Relaxed point defects in CaSi2B2O8 (Pnma)

Each is one defect in a periodic cell, named by the atoms that it adds and removes. Nearby atoms may have rearranged, and its site needn't be the most stable one. Unless it was free, the lattice is the bulk crystal's, which may come from another functional.

One interstitial F atom (B16Ca8FO64Si16, charge -1), loosely relaxed in r2SCAN:
105
Lattice="-8.0381 -7.7341 0 8.0381 -7.7341 0 0 -7.7341 8.7725" pbc="T T T"
O -1.639 -13.543 0.21
B -2.101 -12.24 0.612
O 2.463 -11.56 0.617
O -5.557 -7.79 0.613
O 2.461 -7.788 0.579
B 5.93 -7.125 0.584
O -1.447 -5.802 0.624
O 2.496 -3.841 0.574
Ca 0.719 -13.545 0.745
B -2.063 -7.117 0.695
Ca 0.932 -5.789 0.691
B -2.06 -4.482 0.701
O -0.941 -11.42 1.142
O 7.068 -7.963 1.093
O -1.009 -8.07 1.164
O -1.014 -3.532 1.17
O -3.866 -9.671 1.436
O 4.148 -9.674 1.442
O -3.182 -12.224 1.599
O 4.839 -12.218 1.616
O -3.191 -7.123 1.618
O 4.832 -7.126 1.558
Si -4.41 -11.178 1.67
Si 3.605 -11.176 1.696
Si -4.421 -8.172 1.7
Si 3.608 -8.166 1.663
F -1.062 -13.76 2.601
Si -0.474 -15.725 2.668
Si -0.406 -11.227 2.678
Si -0.417 -8.198 2.674
O 0.802 -7.134 2.747
Si -0.426 -3.342 2.683
O 0.088 -17.302 2.844
O 0.942 -14.926 2.752
O 0.89 -12.186 2.777
O 0.801 -4.413 2.753
O 0.14 -9.699 2.86
O -5.017 -11.266 3.177
O 3.076 -11.292 3.234
O -4.927 -8.057 3.247
O 3.016 -8.053 3.176
B 2.002 -14.879 3.703
Ca -3.008 -13.571 3.68
Ca 4.97 -13.537 3.692
B -6.087 -12.198 3.658
B 1.99 -12.22 3.71
B 1.954 -7.111 3.656
O 2.539 -5.79 3.714
O -1.644 -15.696 3.795
O 2.59 -13.543 3.83
O -1.565 -11.479 3.773
O 6.483 -11.499 3.781
O -1.545 -7.809 3.773
O 1.571 -15.473 4.997
O -6.448 -11.622 4.984
O 1.574 -11.617 5.001
O 1.583 -7.707 4.973
B -1.965 -16.148 5.119
B -1.937 -10.967 5.091
B 6.105 -11.015 5.124
Ca -4.938 -9.692 5.053
O -2.557 -9.652 5.083
Ca 3.087 -9.648 5.057
B -1.931 -8.345 5.1
O -2.592 -17.46 5.175
O -3.008 -15.163 5.575
O 5.06 -15.109 5.554
O 5.087 -12.015 5.576
O -2.989 -11.929 5.56
O -0.098 -13.544 5.793
O -0.069 -5.806 5.788
O -0.78 -18.756 6.031
O -0.805 -16.089 6.02
O -0.797 -10.998 6.015
O -0.785 -8.332 6.012
Si 0.468 -19.778 6.077
Si 0.431 -15.052 6.068
Si 0.435 -12.04 6.071
Si 0.46 -7.306 6.075
O 3.172 -16.064 7.089
Si 4.436 -15.059 7.055
Si -3.591 -15.041 7.081
Si -3.578 -12.041 7.071
Si 4.45 -12.032 7.073
O 3.188 -11.022 7.084
O -4.82 -16.087 7.152
O -4.807 -10.996 7.155
O -4.13 -13.539 7.325
O 3.951 -13.545 7.378
O 1.049 -19.696 7.591
O -7.002 -15.14 7.591
O 0.995 -15.142 7.593
O 1.009 -11.946 7.594
B 2.061 -16.091 8.045
B 2.082 -10.997 8.045
B 2.087 -18.738 8.076
Ca -0.926 -17.401 8.087
O 1.465 -17.416 8.119
B -5.951 -16.088 8.082
O 5.506 -15.603 8.14
Ca -0.916 -9.674 8.105
O 1.478 -9.68 8.13
O -2.53 -19.213 8.177
O -2.453 -15.433 8.165
O -2.445 -11.648 8.16

One interstitial F atom (B16Ca8FO64Si16, charge +1), loosely relaxed in r2SCAN:
105
Lattice="-8.0381 -7.7341 0 8.0381 -7.7341 0 0 -7.7341 8.7725" pbc="T T T"
O -1.486 -13.548 0.609
O 2.45 -11.569 0.591
O 2.454 -7.792 0.591
O -5.494 -7.631 0.566
O -1.487 -5.819 0.605
O 2.534 -3.998 0.572
F 0.849 -1.939 0.603
Ca 0.89 -13.474 0.697
B -2.058 -12.222 0.712
B -2.055 -7.146 0.713
B 5.923 -7.116 0.718
Ca 0.881 -5.891 0.701
B -2.114 -4.517 0.716
O -0.979 -11.299 1.183
O -0.974 -8.068 1.18
O 6.958 -8.071 1.193
O -1.078 -3.559 1.187
O -3.996 -9.684 1.355
O 4.143 -9.684 1.436
O 4.788 -12.259 1.633
O 4.79 -7.107 1.638
O -3.165 -12.193 1.662
Si -4.43 -11.203 1.691
Si 3.579 -11.186 1.689
Si -4.426 -8.162 1.69
Si 3.582 -8.181 1.688
O -3.158 -7.178 1.667
Si -0.45 -15.909 2.688
O 0.808 -14.891 2.711
Si -0.417 -11.177 2.709
Si -0.416 -8.184 2.708
O 0.807 -4.477 2.719
Si -0.454 -3.46 2.684
O 0.802 -12.234 2.773
O 0.809 -7.134 2.77
O 0.055 -17.419 2.97
O 0.14 -9.681 2.957
O -5.045 -11.285 3.185
O 2.991 -11.284 3.204
O -5.046 -8.083 3.183
O 2.997 -8.077 3.204
B 1.928 -14.87 3.66
Ca 4.948 -13.554 3.714
Ca -3.091 -13.541 3.721
B -6.11 -12.231 3.666
B 1.94 -12.238 3.687
B 1.942 -7.129 3.69
O -1.548 -15.473 3.792
O 2.54 -13.556 3.757
O -1.544 -11.566 3.805
O 6.485 -11.622 3.79
O -1.537 -7.796 3.809
O 2.541 -5.81 3.767
O 1.532 -15.456 4.96
O -6.506 -11.638 4.963
O 1.554 -11.641 4.996
Ca -4.973 -9.682 5.046
Ca 3.115 -9.686 4.987
O 5.499 -9.678 4.973
O 1.551 -7.729 4.995
B -1.93 -16.095 5.074
B -1.948 -10.997 5.108
B 6.103 -10.999 5.073
O -2.557 -9.679 5.053
B -1.944 -8.364 5.111
O -2.989 -15.152 5.556
O 5.032 -15.146 5.568
O -3.008 -11.946 5.57
O 5.038 -11.939 5.551
O -0.122 -13.545 5.83
O -0.118 -5.818 5.828
O -0.818 -18.738 6.013
O -0.813 -16.096 6.015
Si 0.417 -19.777 6.067
Si 0.419 -15.052 6.066
Si 0.418 -12.046 6.074
O -0.819 -11.009 6.056
O -0.82 -8.356 6.064
Si 0.417 -7.319 6.074
O -4.809 -16.058 7.11
O 3.19 -16.087 7.117
Si -3.537 -15.034 7.068
Si 4.419 -15.045 7.069
Si -3.62 -12.053 7.071
Si 4.497 -12.064 7.065
O -4.849 -11.01 7.119
O 3.225 -11.04 7.117
O -4.135 -13.561 7.328
O 3.9 -13.538 7.327
O 1.004 -19.678 7.582
O -7.006 -15.158 7.595
O 1.009 -15.151 7.58
O 1.026 -11.936 7.598
B 2.062 -18.73 8.053
Ca -0.906 -17.419 8.09
O 1.459 -17.414 8.126
B 2.064 -16.1 8.053
B -5.842 -15.857 8.052
B 2.191 -11.24 8.058
Ca -1.202 -9.681 8.112
O -2.46 -19.362 8.182
O -2.459 -15.477 8.185
O 5.517 -15.452 8.187
O -2.517 -11.647 8.185
O 1.723 -9.679 8.208

One interstitial F atom (B16Ca8FO64Si16, atomic moments summing to 0.9 μB), loosely relaxed in r2SCAN:
105
Lattice="-8.0381 -7.7341 0 8.0381 -7.7341 0 0 -7.7341 8.7725" pbc="T T T"
O -1.453 -13.535 0.588
O 2.462 -11.545 0.595
O 2.438 -7.856 0.59
O -5.577 -7.79 0.596
O -1.462 -5.8 0.637
O 2.44 -3.744 0.591
Ca 0.936 -13.534 0.678
B -2.038 -12.201 0.675
B -2.073 -7.114 0.697
B 5.999 -7.135 0.676
Ca 1.003 -5.8 0.691
B -2.073 -4.486 0.697
O -0.954 -11.278 1.148
O 7.084 -8.058 1.149
O -1.021 -8.071 1.177
O -1.021 -3.529 1.177
O -3.898 -9.685 1.482
O 4.138 -9.648 1.48
O -3.146 -12.161 1.606
O 4.823 -12.204 1.612
O 4.892 -7.175 1.607
O -3.215 -7.129 1.612
Si -4.447 -11.205 1.691
Si 3.596 -11.152 1.687
Si -4.442 -8.181 1.688
Si 3.589 -8.127 1.692
F 2.888 -5.805 2.012
Si -0.414 -15.89 2.681
Si -0.414 -11.18 2.68
Si -0.453 -8.18 2.692
Si -0.452 -3.421 2.692
O 0.823 -14.855 2.757
O 0.823 -12.215 2.757
O 0.788 -7.15 2.792
O 0.79 -4.451 2.79
O 0.11 -17.396 2.953
O 0.109 -9.673 2.952
O -5.024 -11.302 3.23
O 3.012 -11.276 3.202
O -5.025 -8.058 3.203
O 3.012 -8.035 3.231
Ca -3.097 -13.534 3.622
B 1.954 -14.852 3.683
Ca 4.938 -13.534 3.69
B 1.954 -12.216 3.683
B -6.149 -12.123 3.709
B 1.888 -7.213 3.71
O -1.553 -15.488 3.763
O 2.557 -13.534 3.767
O -1.553 -11.581 3.763
O 6.46 -11.563 3.78
O -1.58 -7.774 3.78
O -5.602 -13.535 3.969
O -2.552 -17.392 5.003
O 1.564 -15.441 4.985
O -6.5 -11.573 5.006
O 1.564 -11.628 4.985
O -2.553 -9.678 5.004
O 1.537 -7.762 5.007
B -1.944 -16.07 5.071
B -1.944 -10.999 5.072
B 6.077 -10.981 5.084
Ca 3.11 -9.698 5.073
Ca -4.929 -9.636 5.073
B -1.962 -8.354 5.085
O -3.001 -15.122 5.547
O -3 -11.949 5.547
O 5.015 -15.144 5.559
O 5.017 -11.926 5.559
O -0.103 -13.534 5.814
O -0.1 -5.8 5.778
O -0.827 -18.73 6.016
O -0.811 -16.072 5.995
O -0.81 -10.997 5.995
O -0.828 -8.338 6.017
Si 0.406 -19.762 6.086
Si 0.43 -15.04 6.071
Si 0.43 -12.029 6.071
Si 0.405 -7.306 6.087
O -4.822 -16.064 7.129
O 3.213 -16.079 7.137
Si -3.583 -15.031 7.064
Si 4.45 -15.042 7.082
Si -3.583 -12.038 7.064
Si 4.45 -12.028 7.081
O -4.822 -11.004 7.128
O 3.214 -10.99 7.137
O -4.134 -13.535 7.329
O 3.921 -13.535 7.353
O 1.023 -19.7 7.582
O -7.016 -15.104 7.583
O 1.014 -15.149 7.584
O 1.015 -11.921 7.584
B 2.076 -18.733 8.048
B -5.963 -16.07 8.049
O -2.44 -19.348 8.148
Ca -0.93 -17.38 8.083
O 1.45 -17.427 8.07
B 2.067 -16.113 8.05
O 5.597 -15.456 8.148
B 2.068 -10.957 8.05
Ca -0.931 -9.689 8.083
O 1.45 -9.643 8.071
O -2.451 -15.428 8.155
O -2.452 -11.64 8.155
